Relaxed structures: Fm-3m LiF(100) on I-4 Cu2ZnSnS4(001)

8 cells of LiF(100) on 2 of Cu2ZnSnS4(001), with [010] along [110]; the film is strained by −3.8% and −3.8% in the plane and +3.0% along its normal. The learned potential PET-MAD placed the film on the substrate, for up to three pairs of terminations. DFT then relaxed up to 6 Å on each side of the interface, with the rest of the substrate held and the rest of the film rigid, and the same atoms of each slab alone.

The interface (20 Cu, 72 F, 72 Li, 40 S, 10 Sn and 10 Zn atoms), relaxed in r2SCAN+rVV10:
224
Lattice="5.3958 5.3958 0 -5.3958 5.3958 0 0 0 57.6" pbc="T T F"
Cu 2.668 2.717 6.609
Zn 0.033 10.752 6.781
S -1.291 3.991 7.169
S 1.276 6.786 7.164
S 1.306 1.464 7.564
S -1.312 9.31 7.56
Sn 2.458 5.595 8.747
Cu -0.228 2.874 8.781
Sn -2.445 5.202 8.756
Cu 0.237 7.917 8.778
S 1.303 9.428 10.149
S -1.304 1.371 10.152
S 1.247 4.002 10.15
S -1.238 6.794 10.156
Zn 2.698 2.699 11.43
Cu 5.391 5.397 11.442
Zn -2.701 2.701 11.459
Cu 0.001 5.392 11.473
S -1.393 4.125 12.749
S 4.003 4.125 12.749
S -4.003 6.666 12.749
S 1.393 6.666 12.749
Sn 0 2.698 14.142
Cu -2.698 5.396 14.142
Cu 2.698 5.396 14.142
Sn 0 8.094 14.142
S -3.968 4.091 15.534
S 1.427 4.091 15.534
S -1.427 6.701 15.534
S 3.968 6.701 15.534
Zn 0 0 16.834
Cu -2.698 2.698 16.834
Cu 2.698 2.698 16.834
Zn 0 5.396 16.834
S 1.305 1.427 18.134
S -1.305 3.968 18.134
S 1.305 6.823 18.134
S -1.305 9.364 18.134
Cu 0 2.698 19.526
Sn -2.698 5.396 19.526
Sn 2.698 5.396 19.526
Cu 0 8.094 19.526
S -1.27 1.393 20.918
S 1.27 4.003 20.918
S -1.27 6.789 20.918
S 1.27 9.399 20.918
Cu 0 0 22.218
Zn -2.698 2.698 22.218
Zn 2.698 2.698 22.218
Cu 0 5.396 22.218
S -1.393 4.125 23.518
S 4.003 4.125 23.518
S -4.003 6.666 23.518
S 1.393 6.666 23.518
Sn 0 2.698 24.91
Cu -2.698 5.396 24.91
Cu 2.698 5.396 24.91
Sn 0 8.094 24.91
S -3.968 4.091 26.303
S 1.427 4.091 26.303
S -1.427 6.701 26.303
S 3.968 6.701 26.303
Zn 0 0 27.599
Cu -2.697 2.698 27.606
Cu 2.698 2.698 27.591
Zn 0 5.396 27.619
S 1.229 1.511 28.875
S -1.371 4.015 28.925
S 1.368 6.78 28.925
S -1.232 9.284 28.875
Sn 2.746 5.261 30.278
Sn -2.749 5.536 30.278
Cu -0.052 2.81 30.361
Cu 0.05 7.985 30.361
S -1.173 1.247 31.671
S 1.165 9.555 31.668
S 1.445 3.855 31.753
S -1.453 6.946 31.753
Cu -0.002 5.403 31.858
Zn 2.691 8.097 32.204
F -2.709 2.711 34.254
Li 1.356 4.054 34.523
Li -1.381 6.768 34.523
Li 1.343 1.368 34.634
F -0.033 2.717 34.614
Li -4.101 4.111 34.591
Li 4.027 4.059 34.635
F -2.707 5.389 34.643
F -0.013 5.411 34.622
F 2.681 5.433 34.643
Li 4.076 6.711 34.599
F 0.008 8.106 34.613
F -0.012 0.015 34.676
F 2.686 2.713 34.677
Li -1.33 4.095 34.731
Li 1.303 6.727 34.732
Li -0.001 2.711 36.648
Li 2.684 2.713 36.641
Li -0.026 8.112 36.649
Li -0.013 0.015 36.657
F -1.381 1.387 36.661
F 1.331 1.363 36.69
F -4.041 4.041 36.663
F -1.376 4.047 36.667
F 1.327 4.07 36.695
F 4.038 4.066 36.69
Li -2.714 5.423 36.651
Li -0.014 5.412 36.697
Li 2.686 5.4 36.652
F -1.354 6.754 36.695
F 1.349 6.777 36.667
Li -2.712 2.713 36.832
F -0.014 0.017 38.724
Li -1.354 1.357 38.737
Li 1.337 1.369 38.718
F -2.712 2.715 38.745
F -0.021 2.715 38.73
F 2.684 2.715 38.733
Li -4.071 4.073 38.735
Li 1.339 4.058 38.716
Li 4.029 4.061 38.718
F -2.712 5.407 38.728
F -0.014 5.413 38.729
F 2.683 5.42 38.728
Li -1.368 6.767 38.716
F -0.008 8.111 38.73
Li -1.357 4.071 38.751
Li 1.326 6.755 38.752
Li -0.015 0.018 40.777
F -1.364 1.367 40.777
F 1.334 1.367 40.777
Li -2.713 2.716 40.777
Li -0.015 2.716 40.777
Li 2.683 2.716 40.777
F -4.062 4.065 40.777
F -1.364 4.065 40.777
F 1.334 4.065 40.777
F 4.032 4.065 40.777
Li -2.713 5.414 40.777
Li -0.015 5.414 40.777
Li 2.683 5.414 40.777
F -1.364 6.763 40.777
F 1.334 6.763 40.777
Li -0.015 8.112 40.777
F -0.015 0.018 42.82
Li -1.364 1.367 42.82
Li 1.334 1.367 42.82
F -2.713 2.716 42.82
F -0.015 2.716 42.82
F 2.683 2.716 42.82
Li -4.062 4.065 42.82
Li -1.364 4.065 42.82
Li 1.334 4.065 42.82
Li 4.032 4.065 42.82
F -2.713 5.414 42.82
F -0.015 5.414 42.82
F 2.683 5.414 42.82
Li -1.364 6.763 42.82
Li 1.334 6.763 42.82
F -0.015 8.112 42.82
Li -0.015 0.018 44.863
F -1.364 1.367 44.863
F 1.334 1.367 44.863
Li -2.713 2.716 44.863
Li -0.015 2.716 44.863
Li 2.683 2.716 44.863
F -4.062 4.065 44.863
F -1.364 4.065 44.863
F 1.334 4.065 44.863
F 4.032 4.065 44.863
Li -2.713 5.414 44.863
Li -0.015 5.414 44.863
Li 2.683 5.414 44.863
F -1.364 6.763 44.863
F 1.334 6.763 44.863
Li -0.015 8.112 44.863
F -0.015 0.018 46.906
Li -1.364 1.367 46.906
Li 1.334 1.367 46.906
F -2.713 2.716 46.906
F -0.015 2.716 46.906
F 2.683 2.716 46.906
Li -4.062 4.065 46.906
Li -1.364 4.065 46.906
Li 1.334 4.065 46.906
Li 4.032 4.065 46.906
F -2.713 5.414 46.906
F -0.015 5.414 46.906
F 2.683 5.414 46.906
Li -1.364 6.763 46.906
Li 1.334 6.763 46.906
F -0.015 8.112 46.906
Li -0.013 0.018 48.961
F -1.361 1.367 48.958
F 1.337 1.367 48.958
Li -2.71 2.716 48.961
Li -0.012 2.716 48.961
Li 2.685 2.716 48.961
F -4.059 4.065 48.958
F -1.361 4.065 48.958
F 1.337 4.065 48.958
F 4.035 4.065 48.958
Li -2.71 5.414 48.961
Li -0.012 5.414 48.961
Li 2.685 5.414 48.961
F -1.361 6.763 48.958
F 1.337 6.763 48.958
Li -0.012 8.112 48.961
F -0.011 0.018 51.036
Li -1.361 1.364 50.953
Li 1.337 1.364 50.953
F -2.709 2.716 51.036
F -0.011 2.716 51.036
F 2.687 2.716 51.036
Li -4.059 4.062 50.953
Li -1.361 4.062 50.953
Li 1.337 4.062 50.953
Li 4.035 4.062 50.953
F -2.709 5.414 51.036
F -0.011 5.414 51.036
F 2.687 5.414 51.036
Li -1.361 6.76 50.953
Li 1.337 6.76 50.953
F -0.011 8.111 51.036

The strained slab of Fm-3m LiF(100) alone (72 F and 72 Li atoms), relaxed in r2SCAN+rVV10:
144
Lattice="5.3958 5.3958 0 -5.3958 5.3958 0 0 0 30.24" pbc="T T F"
F -0.016 0.021 6.924
F -2.713 2.718 6.923
F -0.016 2.719 6.923
F 2.682 2.719 6.924
F -2.713 5.417 6.921
F -0.015 5.416 6.922
F 2.682 5.416 6.923
F -0.015 8.114 6.922
Li -1.365 1.369 6.981
Li 1.334 1.369 6.983
Li -4.062 4.067 6.98
Li -1.365 4.068 6.981
Li 1.333 4.067 6.981
Li 4.032 4.067 6.982
Li -1.365 6.765 6.982
Li 1.333 6.764 6.981
Li -0.016 0.021 8.974
F -1.365 1.37 8.987
F 1.333 1.37 8.987
Li -2.715 2.719 8.974
Li -0.017 2.719 8.975
Li 2.682 2.719 8.974
F -4.063 4.068 8.988
F -1.365 4.068 8.987
F 1.333 4.068 8.987
F 4.031 4.068 8.987
Li -2.714 5.417 8.983
Li -0.016 5.417 8.975
Li 2.682 5.416 8.973
F -1.365 6.766 8.987
F 1.333 6.766 8.987
Li -0.016 8.114 8.977
F -0.017 0.021 11.033
Li -1.367 1.37 11.031
Li 1.331 1.371 11.035
F -2.715 2.719 11.033
F -0.017 2.719 11.034
F 2.681 2.719 11.034
Li -4.065 4.068 11.032
Li -1.365 4.068 11.034
Li 1.332 4.068 11.033
Li 4.029 4.068 11.033
F -2.715 5.417 11.032
F -0.017 5.417 11.034
F 2.681 5.417 11.033
Li -1.366 6.767 11.035
Li 1.332 6.766 11.031
F -0.017 8.115 11.033
Li -0.018 0.022 13.077
F -1.367 1.371 13.077
F 1.331 1.371 13.077
Li -2.716 2.72 13.077
Li -0.018 2.72 13.077
Li 2.68 2.72 13.077
F -4.065 4.069 13.077
F -1.367 4.069 13.077
F 1.331 4.069 13.077
F 4.029 4.069 13.077
Li -2.716 5.418 13.077
Li -0.018 5.418 13.077
Li 2.68 5.418 13.077
F -1.367 6.767 13.077
F 1.331 6.767 13.077
Li -0.018 8.116 13.077
F -0.018 0.022 15.12
Li -1.367 1.371 15.12
Li 1.331 1.371 15.12
F -2.716 2.72 15.12
F -0.018 2.72 15.12
F 2.68 2.72 15.12
Li -4.065 4.069 15.12
Li -1.367 4.069 15.12
Li 1.331 4.069 15.12
Li 4.029 4.069 15.12
F -2.716 5.418 15.12
F -0.018 5.418 15.12
F 2.68 5.418 15.12
Li -1.367 6.767 15.12
Li 1.331 6.767 15.12
F -0.018 8.116 15.12
Li -0.018 0.022 17.163
F -1.367 1.371 17.163
F 1.331 1.371 17.163
Li -2.716 2.72 17.163
Li -0.018 2.72 17.163
Li 2.68 2.72 17.163
F -4.065 4.069 17.163
F -1.367 4.069 17.163
F 1.331 4.069 17.163
F 4.029 4.069 17.163
Li -2.716 5.418 17.163
Li -0.018 5.418 17.163
Li 2.68 5.418 17.163
F -1.367 6.767 17.163
F 1.331 6.767 17.163
Li -0.018 8.116 17.163
F -0.018 0.022 19.206
Li -1.367 1.371 19.206
Li 1.331 1.371 19.206
F -2.716 2.72 19.206
F -0.018 2.72 19.206
F 2.68 2.72 19.206
Li -4.065 4.069 19.206
Li -1.367 4.069 19.206
Li 1.331 4.069 19.206
Li 4.029 4.069 19.206
F -2.716 5.418 19.206
F -0.018 5.418 19.206
F 2.68 5.418 19.206
Li -1.367 6.767 19.206
Li 1.331 6.767 19.206
F -0.018 8.116 19.206
Li -0.015 0.022 21.261
F -1.364 1.371 21.258
F 1.334 1.371 21.258
Li -2.713 2.72 21.261
Li -0.015 2.72 21.261
Li 2.682 2.72 21.261
F -4.062 4.069 21.258
F -1.364 4.069 21.258
F 1.334 4.069 21.258
F 4.032 4.069 21.258
Li -2.713 5.418 21.261
Li -0.015 5.418 21.261
Li 2.682 5.418 21.261
F -1.364 6.767 21.258
F 1.334 6.767 21.258
Li -0.016 8.116 21.261
F -0.014 0.022 23.336
Li -1.364 1.368 23.253
Li 1.334 1.368 23.253
F -2.712 2.72 23.336
F -0.014 2.72 23.336
F 2.684 2.72 23.336
Li -4.062 4.066 23.253
Li -1.364 4.066 23.253
Li 1.334 4.066 23.253
Li 4.032 4.066 23.253
F -2.712 5.418 23.336
F -0.014 5.418 23.336
F 2.684 5.418 23.336
Li -1.364 6.764 23.253
Li 1.334 6.764 23.253
F -0.014 8.116 23.336

The interface (20 Cu, 72 F, 72 Li, 40 S, 10 Sn and 10 Zn atoms), relaxed in r2SCAN+rVV10:
224
Lattice="5.3958 5.3958 0 -5.3958 5.3958 0 0 0 60.48" pbc="T T F"
Sn -2.011 4.812 7.873
Cu -0.123 2.827 8.792
S 1.45 4.235 8.991
S 3.944 6.588 8.992
S -4.053 4.078 9.093
S -1.204 6.821 9.075
Zn 2.673 2.724 10.164
Zn 2.616 7.963 10.248
Cu 0.039 0.102 10.264
Cu -0.026 5.345 10.325
S 4.023 4.155 11.609
S -1.45 4.073 11.679
S 1.371 6.588 11.698
S -3.949 6.685 11.663
Sn 0.007 2.693 13.006
Cu -2.689 5.389 13.047
Cu 2.738 5.356 13.041
Sn -0.009 8.102 12.989
S -3.968 4.091 14.439
S 1.427 4.091 14.439
S -1.427 6.701 14.439
S 3.968 6.701 14.439
Zn 0 0 15.739
Cu -2.698 2.698 15.739
Cu 2.698 2.698 15.739
Zn 0 5.396 15.739
S 1.305 1.427 17.039
S -1.305 3.968 17.039
S 1.305 6.823 17.039
S -1.305 9.364 17.039
Cu 0 2.698 18.431
Sn -2.698 5.396 18.431
Sn 2.698 5.396 18.431
Cu 0 8.094 18.431
S -1.27 1.393 19.824
S 1.27 4.003 19.824
S -1.27 6.789 19.824
S 1.27 9.399 19.824
Cu 0 0 21.124
Zn -2.698 2.698 21.124
Zn 2.698 2.698 21.124
Cu 0 5.396 21.124
S -1.393 4.125 22.424
S 4.003 4.125 22.424
S -4.003 6.666 22.424
S 1.393 6.666 22.424
Sn 0 2.698 23.816
Cu -2.698 5.396 23.816
Cu 2.698 5.396 23.816
Sn 0 8.094 23.816
S -3.968 4.091 25.208
S 1.427 4.091 25.208
S -1.427 6.701 25.208
S 3.968 6.701 25.208
Zn 0 0 26.508
Cu -2.698 2.698 26.508
Cu 2.698 2.698 26.508
Zn 0 5.396 26.508
S 1.305 1.427 27.808
S -1.305 3.968 27.808
S 1.305 6.823 27.808
S -1.305 9.364 27.808
Cu 0.008 2.696 29.197
Sn -2.652 5.447 29.208
Sn 2.686 5.379 29.218
Cu -0.074 8.016 29.198
S 1.163 9.489 30.456
S -1.333 1.451 30.563
S 1.286 3.958 30.595
S -1.246 6.761 30.7
Zn -2.871 2.916 31.824
Cu 0.064 0.101 31.909
Cu 0.05 5.331 32.023
Zn 2.665 2.751 32.063
S -1.157 3.7 33.214
S 1.324 6.808 33.188
S 1.344 1.38 33.346
S -1.14 9.326 33.267
Cu -2.654 5.173 33.481
Sn 3.644 6.253 33.677
F 3.049 5.668 35.792
Li -3.785 6.941 36.01
Li -1.07 4.225 36.098
Li 1.597 4.206 36.228
F -5.152 5.591 36.245
F -2.423 5.577 36.188
F 0.297 5.579 36.22
Li -1.075 6.935 36.229
Li 1.57 6.973 36.179
F -2.43 8.302 36.231
Li -1.039 9.572 36.151
F -2.42 2.865 36.265
F 0.275 2.891 36.28
Li -3.779 4.233 36.295
F 0.278 8.284 36.276
Li -1.015 1.602 36.47
Li 0.268 5.582 38.23
Li -2.429 8.274 38.222
F -1.085 1.528 38.321
Li -2.427 2.906 38.284
Li 0.3 2.905 38.284
F -3.772 4.239 38.291
F -1.073 4.237 38.301
F 1.649 4.262 38.253
Li -5.104 5.585 38.27
Li -2.422 5.594 38.264
F -3.773 6.934 38.312
F -1.073 6.934 38.275
F 1.646 6.916 38.265
Li 0.268 8.281 38.262
F -1.092 9.655 38.265
Li 2.969 5.579 38.449
F -2.425 2.885 40.339
F 0.279 2.893 40.337
Li -3.771 4.241 40.336
Li -1.075 4.244 40.32
F -5.125 5.583 40.342
F -2.421 5.586 40.34
F 0.282 5.588 40.333
Li -3.767 6.934 40.316
Li -1.077 6.934 40.323
Li 1.613 6.941 40.338
F -2.421 8.291 40.334
F 0.275 8.283 40.324
Li -1.068 9.622 40.336
Li -1.063 1.549 40.361
Li 1.618 4.229 40.358
F 2.972 5.586 40.357
F -1.074 1.539 42.384
Li -2.423 2.888 42.384
Li 0.275 2.888 42.384
F -3.772 4.237 42.384
F -1.074 4.237 42.384
F 1.624 4.237 42.384
Li -5.121 5.586 42.384
Li -2.423 5.586 42.384
Li 0.275 5.586 42.384
Li 2.973 5.586 42.384
F -3.772 6.935 42.384
F -1.074 6.935 42.384
F 1.624 6.935 42.384
Li -2.423 8.284 42.384
Li 0.275 8.284 42.384
F -1.074 9.633 42.384
Li -1.074 1.539 44.427
F -2.423 2.888 44.427
F 0.275 2.888 44.427
Li -3.772 4.237 44.427
Li -1.074 4.237 44.427
Li 1.624 4.237 44.427
F -5.121 5.586 44.427
F -2.423 5.586 44.427
F 0.275 5.586 44.427
F 2.973 5.586 44.427
Li -3.772 6.935 44.427
Li -1.074 6.935 44.427
Li 1.624 6.935 44.427
F -2.423 8.284 44.427
F 0.275 8.284 44.427
Li -1.074 9.633 44.427
F -1.074 1.539 46.47
Li -2.423 2.888 46.47
Li 0.275 2.888 46.47
F -3.772 4.237 46.47
F -1.074 4.237 46.47
F 1.624 4.237 46.47
Li -5.121 5.586 46.47
Li -2.423 5.586 46.47
Li 0.275 5.586 46.47
Li 2.973 5.586 46.47
F -3.772 6.935 46.47
F -1.074 6.935 46.47
F 1.624 6.935 46.47
Li -2.423 8.284 46.47
Li 0.275 8.284 46.47
F -1.074 9.633 46.47
Li -1.074 1.539 48.513
F -2.423 2.888 48.513
F 0.275 2.888 48.513
Li -3.772 4.237 48.513
Li -1.074 4.237 48.513
Li 1.624 4.237 48.513
F -5.121 5.586 48.513
F -2.423 5.586 48.513
F 0.275 5.586 48.513
F 2.973 5.586 48.513
Li -3.772 6.935 48.513
Li -1.074 6.935 48.513
Li 1.624 6.935 48.513
F -2.423 8.284 48.513
F 0.275 8.284 48.513
Li -1.074 9.633 48.513
F -1.071 1.539 50.565
Li -2.42 2.888 50.568
Li 0.278 2.888 50.568
F -3.769 4.237 50.565
F -1.071 4.237 50.565
F 1.627 4.237 50.565
Li -5.118 5.586 50.568
Li -2.42 5.586 50.568
Li 0.278 5.586 50.568
Li 2.975 5.586 50.568
F -3.769 6.935 50.565
F -1.071 6.935 50.565
F 1.627 6.935 50.565
Li -2.42 8.284 50.568
Li 0.278 8.284 50.568
F -1.071 9.633 50.565
Li -1.071 1.537 52.56
F -2.419 2.888 52.643
F 0.279 2.888 52.643
Li -3.769 4.234 52.56
Li -1.071 4.234 52.56
Li 1.627 4.234 52.56
F -5.117 5.586 52.643
F -2.419 5.586 52.643
F 0.279 5.586 52.643
F 2.977 5.586 52.643
Li -3.769 6.932 52.56
Li -1.071 6.932 52.56
Li 1.627 6.932 52.56
F -2.419 8.284 52.643
F 0.279 8.284 52.643
Li -1.071 9.63 52.56
